Relaxed point defects in ZnAlAsS (Pmn21)

Each is one defect in a periodic cell, named by the atoms that it adds and removes. Nearby atoms may have rearranged, and its site needn't be the most stable one. Unless it was free, the lattice is the bulk crystal's, which may come from another functional.

One interstitial As atom (Al12As13S12Zn12, charge +2, atomic moments summing to 0.6 μB), relaxed in r2SCAN:
49
Lattice="0 7.7962 -5.5271 0 7.7962 5.5271 11.8028 0 0" pbc="T T T"
As 1.971 8.85 -4.178
As 9.945 8.74 -4.105
As 5.832 8.758 -4.145
Al 5.907 6.718 -2.75
Al 1.968 6.802 -2.844
Al 9.834 6.7 -2.729
Zn 1.98 10.74 -2.69
Zn 5.766 10.809 -2.549
Zn 10 10.811 -2.51
S 7.843 3.032 -1.573
As 0.03 6.801 -1.406
As 3.911 6.814 -1.419
As 7.865 6.782 -1.367
S 3.921 3.021 -1.345
S 11.793 3.013 -1.341
S 0.089 10.786 -1.236
S 3.876 10.784 -1.25
S 7.869 10.793 -1.177
Al 7.769 1.002 -0.545
Al 0.066 1.074 -0.164
Al 3.864 1.08 -0.169
Al 0.032 8.803 -0.043
Al 3.909 8.808 -0.046
Al 7.868 8.808 -0.011
Zn 7.87 4.842 0.073
Zn 0.047 4.909 0.084
Zn 3.892 4.925 0.073
Zn 0.032 12.743 0.112
Zn 3.895 12.742 0.095
Zn 7.859 12.709 0.19
As 5.878 8.797 1.339
As 9.859 8.795 1.333
S 5.856 4.823 1.432
S 9.892 4.821 1.447
As 1.97 8.824 1.375
S 5.865 12.672 1.431
S 9.856 12.661 1.439
As 7.929 2.282 1.509
S 1.97 4.854 1.466
S 1.967 12.66 1.458
Al 1.97 6.803 2.704
Al 5.863 6.773 2.662
Al 9.882 6.784 2.669
Zn 5.801 10.731 2.734
Zn 9.901 10.714 2.746
Zn 1.953 10.734 2.821
As 7.871 6.651 4.035
As 0.004 6.801 4.119
As 3.939 6.807 4.115

One interstitial As atom (Al12As13S12Zn12, charge -2, atomic moments summing to 0.6 μB), loosely relaxed in r2SCAN:
49
Lattice="0 7.7962 -5.5271 0 7.7962 5.5271 11.8028 0 0" pbc="T T T"
As 1.963 8.9 -4.229
As 5.9 8.894 -4.107
As 9.895 8.956 -4.125
Al 2.009 6.851 -2.957
Al 5.94 6.788 -2.874
Al 9.869 6.843 -2.914
Zn 9.616 10.944 -2.717
Zn 1.921 10.709 -2.629
Zn 5.963 10.747 -2.556
As 0.071 6.838 -1.563
As 3.937 6.816 -1.521
As 7.924 6.787 -1.507
S 0.068 2.906 -1.441
S 3.95 2.926 -1.39
S 7.932 2.888 -1.426
S 11.746 10.741 -1.274
S 3.896 10.692 -1.207
S 7.846 10.611 -0.993
Zn 8.273 4.841 -0.185
Zn 0.293 4.904 -0.201
Al 11.788 1.021 -0.103
Zn 3.736 4.901 -0.127
Al 11.78 8.762 -0.084
Al 3.961 1.059 -0.03
Al 3.954 8.733 -0.022
Al 7.904 1.127 0.073
Al 7.88 8.644 0.078
Zn 0.027 12.676 0.08
Zn 3.923 12.68 0.082
Zn 7.882 12.68 0.144
S 10.352 4.857 1.201
As 1.958 8.709 1.319
As 5.888 8.62 1.43
As 9.873 8.608 1.401
S 1.926 4.828 1.459
S 1.979 12.616 1.458
S 5.88 12.598 1.482
S 9.882 12.613 1.478
S 5.033 4.812 1.7
As 7.596 4.745 2.019
Al 9.66 6.5 2.695
Zn 9.875 10.593 2.743
Al 5.965 6.593 2.814
Al 1.945 6.739 2.76
Zn 2.018 10.618 2.752
Zn 5.938 10.613 2.784
As 11.725 6.752 4.114
As 3.925 6.824 4.198
As 7.865 6.901 4.36

One interstitial Al atom (Al13As12S12Zn12, charge +3), loosely relaxed in r2SCAN:
49
Lattice="0 7.7962 -5.5271 0 7.7962 5.5271 11.8028 0 0" pbc="T T T"
As 1.973 8.82 -4.16
As 5.895 8.818 -4.159
As 9.835 8.853 -4.236
Al 9.835 6.796 -2.981
Al 2.082 6.767 -2.907
Al 5.785 6.765 -2.905
Zn 2.003 10.701 -2.678
Zn 5.866 10.701 -2.678
Zn 9.837 10.57 -2.594
As 0.003 6.811 -1.438
As 3.932 6.764 -1.374
As 7.865 6.81 -1.437
S 0.017 2.935 -1.349
S 3.933 2.949 -1.307
S 7.847 2.935 -1.347
S 0.005 10.802 -1.338
S 3.935 10.761 -1.316
S 7.865 10.801 -1.339
Al 0.038 1.008 -0.059
Al 3.934 1.004 -0.067
Al 7.83 1.008 -0.058
Al 3.935 8.828 -0.082
Al 0.095 8.918 -0.068
Al 7.774 8.917 -0.069
Zn 0.191 4.784 0.038
Zn 7.679 4.785 0.043
Al 9.835 6.747 -0.024
Zn 3.933 4.843 0.075
Zn 0.032 12.695 0.095
Zn 3.933 12.675 0.056
Zn 7.835 12.694 0.093
As 9.835 8.802 1.329
S 9.832 4.928 1.386
As 1.995 8.809 1.356
As 5.874 8.808 1.357
S 9.834 12.596 1.427
S 1.998 4.83 1.463
S 5.868 4.829 1.462
S 1.974 12.615 1.452
S 5.893 12.615 1.452
Al 1.992 6.784 2.696
Al 5.875 6.783 2.696
Zn 2.016 10.698 2.835
Zn 5.851 10.698 2.834
Al 9.833 6.799 2.895
Zn 9.831 10.811 2.941
As 0.051 6.784 4.138
As 3.933 6.78 4.12
As 7.814 6.784 4.139

One interstitial Al atom (Al13As12S12Zn12, charge +2, atomic moments summing to 0.5 μB), relaxed in r2SCAN:
49
Lattice="0 7.7962 -5.5271 0 7.7962 5.5271 11.8028 0 0" pbc="T T T"
As 1.977 8.839 -4.184
As 5.885 8.842 -4.191
As 9.833 8.849 -4.22
Al 9.833 6.795 -2.955
Al 2.08 6.779 -2.927
Al 5.788 6.787 -2.927
Zn 1.995 10.696 -2.671
Zn 5.873 10.698 -2.677
Zn 9.839 10.603 -2.594
As 0.051 6.808 -1.478
As 7.815 6.803 -1.475
As 3.934 6.768 -1.394
S 0.017 2.953 -1.339
S 3.931 2.966 -1.327
S 7.847 2.954 -1.335
S 0.01 10.774 -1.317
S 3.935 10.751 -1.315
S 7.856 10.776 -1.32
Al 0.024 1.024 -0.059
Al 3.93 1.028 -0.086
Al 7.841 1.023 -0.059
Al 3.936 8.816 -0.079
Al 0.074 8.874 -0.058
Al 7.793 8.876 -0.061
Zn 0.179 4.819 0.041
Zn 7.692 4.82 0.045
Al 9.836 6.701 -0.027
Zn 3.931 4.858 0.069
Zn 0.031 12.687 0.091
Zn 3.939 12.671 0.053
Zn 7.84 12.686 0.093
As 1.993 8.807 1.36
As 5.878 8.809 1.362
As 9.834 8.809 1.369
S 1.986 12.613 1.435
S 5.886 12.615 1.441
S 9.838 12.608 1.423
S 2.002 4.832 1.474
S 5.862 4.834 1.471
S 9.836 4.854 1.471
Al 1.988 6.787 2.705
Al 5.879 6.786 2.705
Zn 2 10.705 2.832
Zn 5.865 10.707 2.834
Al 9.835 6.779 2.879
Zn 9.829 10.783 2.914
As 0.045 6.788 4.147
As 3.934 6.786 4.124
As 7.821 6.787 4.147

S in place of one Al atom (Al11As12S13Zn12, charge +3), relaxed in r2SCAN:
48
Lattice="0 7.7962 -5.5271 0 7.7962 5.5271 11.8028 0 0" pbc="T T T"
As 1.975 8.782 -4.174
As 5.895 8.827 -4.171
As 9.827 8.763 -4.16
Al 5.896 6.766 -2.874
Al 9.852 6.644 -2.805
Al 1.944 6.669 -2.814
Zn 5.896 10.745 -2.718
Zn 1.939 10.776 -2.679
Zn 9.861 10.763 -2.672
As 3.929 6.833 -1.457
As 7.866 6.826 -1.461
As 11.801 6.752 -1.414
S 7.879 10.746 -1.371
S 3.918 10.752 -1.369
S 3.934 3.004 -1.314
S 7.876 2.991 -1.307
S 0.001 10.766 -1.324
S 0.001 2.995 -1.249
Al 3.99 1.027 -0.173
Al 7.808 1.016 -0.162
Al 3.94 8.842 -0.077
Al 7.859 8.836 -0.08
S 11.798 0.892 -0.01
Al 0.001 8.806 -0.034
Zn 3.929 4.934 0.068
Zn 7.881 4.925 0.067
Zn 3.961 12.649 0.053
Zn 7.835 12.641 0.054
Zn 11.8 4.903 0.167
Zn 11.798 12.581 0.199
As 1.969 8.841 1.342
As 5.903 8.83 1.332
As 9.833 8.822 1.342
S 5.904 4.86 1.403
S 1.982 12.585 1.436
S 5.9 12.618 1.429
S 9.815 12.567 1.44
S 1.95 4.89 1.485
S 9.852 4.876 1.489
Al 5.901 6.793 2.65
Al 9.748 6.84 2.701
Al 2.052 6.855 2.699
Zn 5.904 10.715 2.824
Zn 1.996 10.684 2.869
Zn 9.809 10.663 2.871
As 3.968 6.764 4.116
As 7.834 6.757 4.119
As 0.002 6.754 4.173

S in place of one Al atom (Al11As12S13Zn12, charge +1), loosely relaxed in r2SCAN:
48
Lattice="0 7.7962 -5.5271 0 7.7962 5.5271 11.8028 0 0" pbc="T T T"
As 5.902 8.802 -4.179
As 1.97 8.699 -4.126
As 9.836 8.703 -4.135
Al 1.959 6.659 -2.764
Al 9.845 6.664 -2.768
Al 5.903 6.752 -2.845
Zn 1.918 10.734 -2.712
Zn 5.903 10.704 -2.7
Zn 9.884 10.729 -2.712
S 11.8 3.302 -1.508
As 3.946 6.781 -1.414
As 7.86 6.782 -1.414
As 0 6.859 -1.397
S 3.907 10.728 -1.371
S 7.894 10.727 -1.368
S 3.919 2.977 -1.307
S 7.878 2.978 -1.316
S -0.001 10.772 -1.318
Al 3.949 1.012 -0.14
Al 7.854 1.015 -0.144
Al 3.917 8.812 -0.068
Al 7.883 8.812 -0.067
Al 11.801 8.847 -0.042
Zn 3.963 12.663 0.026
Zn 7.837 12.667 0.023
S 0.007 0.77 0.08
Zn 3.918 4.896 0.102
Zn 7.884 4.894 0.099
Zn 11.796 4.951 0.056
Zn 11.801 12.582 0.199
As 5.899 8.84 1.316
S 5.901 4.834 1.44
As 1.961 8.852 1.363
As 9.839 8.852 1.364
S 2.024 12.623 1.4
S 5.901 12.609 1.426
S 9.776 12.626 1.4
S 1.925 4.876 1.482
S 9.872 4.876 1.486
Al 5.897 6.805 2.638
Al 1.995 6.844 2.71
Al 9.803 6.846 2.713
Zn 5.894 10.699 2.849
Zn 1.926 10.743 2.86
Zn 9.875 10.746 2.858
As 3.959 6.776 4.087
As 7.835 6.779 4.084
As 11.801 6.669 4.213

S in place of one Al atom (Al11As12S13Zn12, charge +2, atomic moments summing to 0.7 μB), relaxed in r2SCAN:
48
Lattice="0 7.7962 -5.5271 0 7.7962 5.5271 11.8028 0 0" pbc="T T T"
As 1.96 8.739 -4.165
As 9.841 8.732 -4.16
As 5.898 8.811 -4.174
Al 5.9 6.758 -2.852
Al 1.965 6.673 -2.795
Al 9.836 6.666 -2.791
Zn 5.9 10.72 -2.707
Zn 9.878 10.746 -2.696
Zn 1.924 10.751 -2.698
S 0.001 3.245 -1.41
As -0.001 6.804 -1.421
As 3.937 6.8 -1.429
As 7.863 6.798 -1.428
S 3.909 10.734 -1.372
S 7.891 10.732 -1.373
S 3.924 2.984 -1.317
S 7.882 2.982 -1.315
S 0 10.752 -1.317
Al 3.971 1.016 -0.159
Al 7.83 1.014 -0.156
Al 3.927 8.823 -0.071
Al 7.873 8.822 -0.07
S 11.801 0.799 0.037
Al -0.001 8.814 -0.031
Zn 3.963 12.648 0.04
Zn 7.837 12.646 0.04
Zn 3.929 4.905 0.083
Zn 7.872 4.903 0.084
Zn 11.798 4.95 0.139
Zn 11.801 12.578 0.188
As 5.9 8.835 1.323
S 5.9 4.845 1.43
As 1.964 8.844 1.361
As 9.837 8.84 1.361
S 2.001 12.608 1.416
S 5.901 12.613 1.429
S 9.8 12.604 1.417
S 1.942 4.885 1.487
S 9.856 4.881 1.491
Al 5.899 6.801 2.646
Al 2.023 6.847 2.714
Al 9.776 6.845 2.716
Zn 5.903 10.705 2.836
Zn 1.954 10.727 2.861
Zn 9.851 10.723 2.861
As 3.964 6.763 4.105
As 7.832 6.762 4.106
As 11.801 6.693 4.197

As in place of one Zn atom (Al12As13S12Zn11, charge +3), loosely relaxed in r2SCAN:
48
Lattice="0 7.7962 -5.5271 0 7.7962 5.5271 11.8028 0 0" pbc="T T T"
As 5.898 8.768 -4.193
As 9.817 8.81 -4.153
As 1.972 8.799 -4.146
Al 2.087 6.727 -2.863
Al 9.727 6.74 -2.864
Al 5.908 6.757 -2.838
Zn 5.899 10.656 -2.704
Zn 1.952 10.637 -2.619
Zn 9.829 10.642 -2.62
As 0.006 6.867 -1.485
As 3.959 6.791 -1.391
As 7.853 6.784 -1.389
S 3.939 2.928 -1.292
S 7.86 2.93 -1.297
S 0.001 3.03 -1.284
S 3.927 10.76 -1.346
S 7.861 10.758 -1.338
S 11.794 10.782 -1.307
Al 3.944 0.957 -0.08
Al 7.856 0.964 -0.084
Al 3.952 8.837 -0.076
Al 7.845 8.83 -0.074
Al 11.8 0.979 0.026
Zn 4.046 4.865 0.003
Zn 7.76 4.863 0.013
Al 11.801 8.913 0.028
As 11.795 4.918 0.056
Zn 3.97 12.651 0.071
Zn 7.83 12.654 0.072
Zn 11.792 12.707 0.094
As 5.898 8.821 1.34
As 9.816 8.842 1.35
S 1.885 4.863 1.413
S 9.886 4.858 1.434
As 1.982 8.846 1.351
S 1.973 12.624 1.424
S 9.823 12.627 1.43
S 5.896 4.803 1.462
S 5.899 12.607 1.458
Al 5.896 6.783 2.654
Al 1.944 6.87 2.731
Al 9.844 6.865 2.73
Zn 2.094 10.746 2.808
Zn 5.9 10.687 2.841
Zn 9.713 10.742 2.809
As 3.939 6.729 4.084
As 7.85 6.731 4.086
As 11.796 6.817 4.129

Zn in place of one S atom (Al12As12S11Zn13, charge +4), relaxed in r2SCAN:
48
Lattice="0 7.7962 -5.5271 0 7.7962 5.5271 11.8028 0 0" pbc="T T T"
As 2.001 8.743 -4.203
As 9.806 8.716 -4.218
As 5.904 8.808 -4.156
Zn 2.539 10.634 -2.953
Zn 9.254 10.598 -2.963
Al 9.762 6.744 -2.793
Al 2.044 6.763 -2.788
Al 5.905 6.768 -2.845
Zn 5.902 10.651 -2.637
As -0.001 6.776 -1.501
S 0.003 2.902 -1.36
As 3.968 6.778 -1.392
As 7.841 6.772 -1.392
S 3.939 2.935 -1.321
S 7.866 2.918 -1.321
S 3.997 10.765 -1.242
S 7.811 10.751 -1.243
Al 3.991 0.998 -0.086
Al 7.815 0.976 -0.091
Zn -0.001 4.839 -0.136
Zn 7.615 4.835 -0.064
Al 3.986 8.782 -0.062
Al 7.818 8.772 -0.058
Al 0.006 1.122 0.037
Zn 4.144 4.847 -0.039
Zn 3.977 12.695 0.129
Zn 7.827 12.685 0.124
Al 11.8 8.375 0.23
Zn 0.001 13.06 0.449
As 2.015 8.873 1.34
As 9.784 8.852 1.35
As 5.9 8.797 1.377
S 5.897 4.778 1.498
S 9.894 4.818 1.505
S 1.954 4.852 1.473
S 1.999 12.626 1.48
S 5.903 12.608 1.485
S 9.808 12.607 1.476
Zn 0.032 4.87 2.721
Al 5.897 6.768 2.677
Al 2.107 6.901 2.74
Al 9.699 6.868 2.74
Zn 5.903 10.683 2.84
Zn 1.997 10.717 2.875
Zn 9.811 10.701 2.878
As 7.805 6.734 4.144
As 11.801 6.809 4.11
As 3.992 6.751 4.155

Zn in place of one S atom (Al12As12S11Zn13, charge -2), loosely relaxed in r2SCAN:
48
Lattice="0 7.7962 -5.5271 0 7.7962 5.5271 11.8028 0 0" pbc="T T T"
As 1.974 8.747 -4.306
As 9.815 8.837 -4.28
As 5.886 8.829 -4.241
Al 5.88 6.84 -2.859
Zn 9.8 10.841 -2.909
Al 1.967 6.831 -2.819
Al 9.863 6.924 -2.773
Zn 5.871 10.703 -2.693
Zn 1.717 10.247 -2.418
Zn 11.566 11.448 -1.573
As 7.829 6.932 -1.461
As 3.944 6.83 -1.403
As 0.039 7.01 -1.376
S 7.817 10.82 -1.377
S 0.002 2.94 -1.323
S 3.985 2.969 -1.304
S 7.839 2.976 -1.327
S 3.968 10.725 -1.315
Al 11.792 0.879 -0.169
Al 0.288 9.396 -0.225
Al 3.941 0.979 -0.137
Al 7.854 0.996 -0.127
Zn 7.775 4.994 -0.061
Al 7.939 8.922 -0.073
Zn 0.027 4.989 -0.006
Al 3.994 8.835 -0.02
Zn 7.939 12.738 0.019
Zn 3.855 4.915 0.085
Zn 3.954 12.66 0.051
Zn 11.791 12.091 0.632
S 9.727 4.966 1.197
As 9.995 8.917 1.225
S 1.929 4.742 1.441
S 5.875 4.842 1.399
As 2.029 8.782 1.396
As 5.979 8.838 1.353
S 5.937 12.682 1.427
S 2.114 12.633 1.597
S 9.725 12.735 1.621
Al 9.905 6.822 2.557
Al 1.921 6.691 2.665
Al 5.916 6.775 2.652
Zn 5.908 10.741 2.811
Zn 9.806 10.69 2.84
Zn 2.014 10.648 2.897
As 7.911 6.808 4.003
As 11.776 6.515 4.101
As 3.942 6.744 4.05

Zn in place of one S atom (Al12As12S11Zn13, charge -4), loosely relaxed in r2SCAN:
48
Lattice="0 7.7962 -5.5271 0 7.7962 5.5271 11.8028 0 0" pbc="T T T"
As 1.953 8.78 -4.277
As 9.838 8.806 -4.262
As 5.903 8.809 -4.228
Al 1.921 6.831 -2.812
Al 5.901 6.826 -2.83
Al 9.884 6.85 -2.808
Zn 5.905 10.687 -2.68
Zn 1.775 10.282 -2.352
Zn 10.059 10.323 -2.34
Zn 0.042 11.763 -1.753
As 0.004 6.925 -1.359
As 3.944 6.871 -1.438
As 7.861 6.878 -1.435
S 3.97 2.939 -1.297
S 7.832 2.959 -1.302
S 11.801 2.996 -1.323
S 4.015 10.718 -1.292
S 7.796 10.761 -1.288
Al 0.012 9.473 -0.496
Al 11.785 0.936 -0.223
Al 3.92 0.959 -0.099
Al 7.884 0.98 -0.102
Zn 0.001 4.965 0.03
Zn 3.899 4.959 0.025
Zn 7.911 4.967 0.034
Al 3.905 8.829 0.013
Al 7.9 8.854 0
Zn 3.899 12.652 0.07
Zn 7.892 12.688 0.078
Zn 11.772 11.869 0.592
S 2.018 4.832 1.343
As 1.877 8.782 1.309
As 9.93 8.802 1.291
S 5.903 4.833 1.41
S 9.79 4.845 1.355
As 5.906 8.787 1.384
S 5.899 12.653 1.479
S 2.1 12.638 1.605
S 9.695 12.653 1.61
Al 1.9 6.732 2.628
Al 9.892 6.757 2.625
Al 5.897 6.74 2.706
Zn 5.897 10.695 2.845
Zn 1.993 10.605 2.852
Zn 9.809 10.609 2.855
As 11.789 6.565 4.13
As 3.907 6.732 4.068
As 7.885 6.758 4.069

Zn in place of one S atom (Al12As12S11Zn13, charge +3, atomic moments summing to 0.5 μB), loosely relaxed in r2SCAN:
48
Lattice="0 7.7962 -5.5271 0 7.7962 5.5271 11.8028 0 0" pbc="T T T"
As 9.818 8.746 -4.207
As 1.984 8.763 -4.198
As 5.902 8.808 -4.16
Zn 9.443 10.646 -2.882
Zn 2.336 10.664 -2.864
Al 2.024 6.769 -2.805
Al 5.902 6.767 -2.838
Al 9.78 6.758 -2.807
Zn 5.899 10.688 -2.681
Zn 0.013 12.151 -2.415
As -0.001 6.747 -1.488
As 3.953 6.773 -1.396
As 7.851 6.766 -1.395
S 0.004 2.923 -1.33
S 7.872 2.946 -1.317
S 3.938 2.953 -1.319
S 3.978 10.771 -1.282
S 7.825 10.761 -1.281
Al 3.976 1.014 -0.08
Al 7.827 1.003 -0.084
Al 3.974 8.799 -0.081
Al 7.832 8.79 -0.078
Al 0.003 1.056 -0.013
Zn 0.009 4.854 -0.027
Zn 4.049 4.857 0.026
Zn 7.747 4.852 0.024
Zn 3.968 12.701 0.094
Zn 7.835 12.696 0.091
Al 0.001 8.419 0.182
Zn 0.002 12.969 0.311
As 2.009 8.886 1.335
As 9.796 8.873 1.339
As 5.902 8.816 1.355
S 9.819 12.623 1.449
S 5.901 4.817 1.474
S 1.928 4.87 1.459
S 9.895 4.85 1.474
S 1.987 12.635 1.452
S 5.903 12.62 1.46
Al 5.899 6.791 2.682
Al 9.747 6.849 2.694
Al 2.058 6.863 2.691
Zn 5.906 10.699 2.836
Zn 1.98 10.735 2.877
Zn 9.831 10.724 2.879
As 0.002 6.808 4.038
As 3.961 6.777 4.127
As 7.838 6.768 4.12

Zn in place of one S atom (Al12As12S11Zn13, charge -1, atomic moments summing to 0.5 μB), loosely relaxed in r2SCAN:
48
Lattice="0 7.7962 -5.5271 0 7.7962 5.5271 11.8028 0 0" pbc="T T T"
As 1.985 8.771 -4.3
As 9.818 8.793 -4.292
As 5.9 8.835 -4.236
Al 5.897 6.835 -2.878
Zn 1.914 10.701 -2.86
Zn 9.87 10.747 -2.879
Al 1.956 6.875 -2.79
Al 9.847 6.894 -2.783
Zn 5.898 10.696 -2.681
Zn 11.791 11.359 -1.61
As 3.961 6.868 -1.44
As 7.834 6.879 -1.446
As 0.003 7.085 -1.368
S 3.93 10.763 -1.352
S 7.871 10.779 -1.361
S 0.001 2.922 -1.307
S 3.985 2.971 -1.31
S 7.821 2.975 -1.312
Al 11.801 0.843 -0.15
Al 3.957 0.986 -0.135
Al 7.847 0.993 -0.132
Al 3.936 8.861 -0.055
Al 7.879 8.874 -0.062
Zn 3.981 4.949 -0.001
Zn 0.009 5.022 -0.039
Zn 7.815 4.959 -0.01
Al 0.02 9.327 0.02
Zn 3.92 12.681 0.052
Zn 7.894 12.693 0.052
Zn 11.797 12.053 0.638
S 2.016 4.876 1.277
S 9.785 4.901 1.252
As 5.911 8.837 1.341
S 5.901 4.837 1.411
As 1.978 8.822 1.389
As 9.839 8.84 1.376
S 5.902 12.663 1.429
S 2.066 12.668 1.607
S 9.74 12.688 1.613
Al 9.88 6.735 2.642
Al 1.933 6.721 2.652
Al 5.907 6.777 2.652
Zn 5.902 10.73 2.812
Zn 2.014 10.682 2.908
Zn 9.791 10.692 2.902
As 3.934 6.757 4.048
As 7.882 6.766 4.047
As 0.002 6.432 4.112

Zn in place of one S atom (Al12As12S11Zn13, charge -3, atomic moments summing to 0.5 μB), loosely relaxed in r2SCAN:
48
Lattice="0 7.7962 -5.5271 0 7.7962 5.5271 11.8028 0 0" pbc="T T T"
As 1.963 8.781 -4.261
As 9.831 8.802 -4.255
As 5.898 8.79 -4.232
Al 1.945 6.844 -2.792
Al 5.898 6.809 -2.835
Al 9.862 6.864 -2.787
Zn 5.898 10.669 -2.69
Zn 1.814 10.472 -2.473
Zn 9.957 10.558 -2.528
Zn 11.789 11.655 -1.585
As 3.953 6.847 -1.415
As 7.846 6.868 -1.425
As 0.006 6.993 -1.367
S 3.973 2.931 -1.295
S 7.832 2.944 -1.302
S 11.801 2.936 -1.317
S 4.011 10.715 -1.304
S 7.786 10.756 -1.304
Al 0.043 9.479 -0.388
Al 11.795 0.866 -0.18
Al 3.922 0.949 -0.104
Al 7.875 0.965 -0.105
Zn 3.907 4.926 0.036
Zn 7.882 4.945 0.021
Zn 0.004 4.975 -0.013
Al 3.934 8.827 -0.001
Al 7.885 8.853 -0.014
Zn 3.901 12.648 0.062
Zn 7.907 12.681 0.068
Zn 11.798 11.918 0.723
S 1.996 4.8 1.346
S 9.794 4.838 1.319
As 1.901 8.793 1.3
As 9.926 8.822 1.274
S 5.901 4.816 1.413
As 5.914 8.788 1.39
S 5.901 12.647 1.459
S 2.11 12.642 1.638
S 9.7 12.664 1.639
Al 1.904 6.72 2.612
Al 9.899 6.749 2.598
Al 5.903 6.733 2.698
Zn 5.9 10.699 2.839
Zn 2.005 10.597 2.874
Zn 9.8 10.611 2.865
As 11.795 6.487 4.103
As 3.904 6.728 4.055
As 7.902 6.751 4.052

Zn in place of one As atom (Al12As11S12Zn13, charge +1), relaxed in r2SCAN:
48
Lattice="0 7.7962 -5.5271 0 7.7962 5.5271 11.8028 0 0" pbc="T T T"
As 1.794 8.613 -4.417
As 5.802 8.821 -4.166
As 9.694 8.942 -4.101
Al 1.946 6.713 -2.869
Al 9.854 6.839 -2.871
Al 5.898 6.782 -2.83
Zn 1.933 10.492 -2.816
Zn 5.835 10.694 -2.66
Zn 9.792 10.841 -2.628
S 11.748 3.127 -1.352
As 3.909 6.756 -1.439
As 7.889 6.796 -1.441
As 11.8 6.799 -1.441
S 0.034 10.66 -1.365
S 3.952 2.892 -1.341
S 7.901 3.033 -1.314
S 3.831 10.634 -1.308
S 7.814 10.807 -1.304
Al 11.465 1.239 -0.153
Al 3.89 0.941 -0.117
Al 7.837 8.833 -0.107
Zn 0.303 12.533 -0.053
Al 7.772 1.107 -0.038
Zn 3.986 4.832 0.009
Al 3.874 8.713 0.004
Al 0.008 8.761 -0.037
Zn 7.915 4.953 0.115
Zn 11.783 4.987 0.129
Zn 4.023 12.57 0.08
Zn 7.904 12.721 0.086
As 5.893 8.801 1.338
As 9.812 8.95 1.306
S 9.991 12.768 1.28
S 2.011 4.66 1.371
S 5.926 4.817 1.439
As 1.887 8.608 1.51
S 2.066 12.522 1.466
S 5.958 12.613 1.472
S 9.904 5.041 1.604
Al 5.96 6.767 2.658
Al 2.131 6.433 2.758
Al 9.773 7.075 2.799
Zn 5.939 10.686 2.845
Zn 9.837 10.871 2.754
Zn 1.964 10.599 2.879
As 4.061 6.672 4.134
Zn 0.156 6.922 4.213
As 7.846 6.859 4.176

Zn in place of one As atom (Al12As11S12Zn13, charge +3), loosely relaxed in r2SCAN:
48
Lattice="0 7.7962 -5.5271 0 7.7962 5.5271 11.8028 0 0" pbc="T T T"
As 2.036 8.784 -4.197
As 5.902 8.802 -4.191
As 9.777 8.777 -4.201
Al 1.981 6.774 -2.813
Al 5.903 6.774 -2.85
Al 9.827 6.766 -2.817
Zn 2.02 10.699 -2.672
Zn 5.904 10.678 -2.695
Zn 9.781 10.696 -2.672
As 0.001 6.8 -1.462
As 3.943 6.776 -1.425
As 7.865 6.77 -1.428
S 11.8 10.754 -1.358
S 0.003 3.036 -1.35
S 3.957 2.976 -1.336
S 7.853 2.97 -1.338
S 3.942 10.729 -1.323
S 7.865 10.725 -1.32
Al 3.984 1.049 -0.111
Al 7.824 1.044 -0.109
Al 0.002 8.783 -0.111
Al 3.959 8.789 -0.076
Al 7.846 8.783 -0.077
Zn 7.813 4.876 0.045
Zn 3.987 4.882 0.051
Zn 0.002 4.975 0.058
Zn 3.977 12.619 0.06
Zn 7.832 12.618 0.059
Al 0.006 1.471 0.242
Zn 0.01 12.262 0.361
As 9.871 8.845 1.342
As 1.936 8.861 1.341
S 1.955 4.814 1.43
S 9.841 4.804 1.418
As 5.903 8.794 1.357
S 1.992 12.637 1.432
S 5.903 12.621 1.431
S 9.822 12.629 1.427
S 5.9 4.814 1.459
Al 2.278 6.783 2.459
Al 9.518 6.768 2.451
Al 5.898 6.762 2.675
Zn 5.905 10.705 2.807
Zn 2.022 10.716 2.876
Zn 9.787 10.706 2.871
As 3.935 6.762 4.154
As 7.866 6.76 4.15
Zn 11.769 6.878 4.229

Zn in place of one As atom (Al12As11S12Zn13, charge -1), relaxed in r2SCAN:
48
Lattice="0 7.7962 -5.5271 0 7.7962 5.5271 11.8028 0 0" pbc="T T T"
As 1.891 8.749 -4.231
As 5.852 8.78 -4.218
As 9.721 8.92 -4.045
Al 1.972 6.756 -2.832
Al 5.902 6.781 -2.833
Al 9.835 6.808 -2.83
Zn 1.965 10.623 -2.718
Zn 5.868 10.682 -2.72
Zn 9.825 10.835 -2.61
As 0.002 6.783 -1.421
As 3.941 6.791 -1.415
As 7.861 6.786 -1.415
S 3.963 2.889 -1.321
S 11.745 2.927 -1.303
S 7.872 2.978 -1.307
S 3.922 10.716 -1.311
S 0.041 10.801 -1.314
S 7.802 10.814 -1.315
Al 3.873 0.927 -0.097
Al 7.859 1.024 -0.061
Al 0.018 8.846 -0.118
Al 7.834 8.842 -0.113
Al 11.576 0.968 -0.016
Zn 3.97 4.852 0.016
Zn 11.773 4.857 0.037
Al 3.912 8.787 -0.024
Zn 7.892 4.909 0.102
Zn 3.965 12.681 0.062
Zn 0.309 12.761 0.133
Zn 7.927 12.765 0.063
As 9.818 8.957 1.227
S 1.997 4.678 1.313
As 5.905 8.801 1.349
S 5.905 4.834 1.442
As 1.928 8.714 1.376
S 5.944 12.642 1.434
S 9.882 12.684 1.438
S 9.854 4.924 1.464
S 2.123 12.527 1.592
Al 1.751 6.54 2.592
Al 10.059 7.003 2.593
Al 5.918 6.775 2.725
Zn 5.925 10.697 2.826
Zn 9.826 10.77 2.816
Zn 1.944 10.577 2.912
As 3.844 6.722 4.032
As 7.99 6.84 4.05
Zn 0.001 6.77 4.244
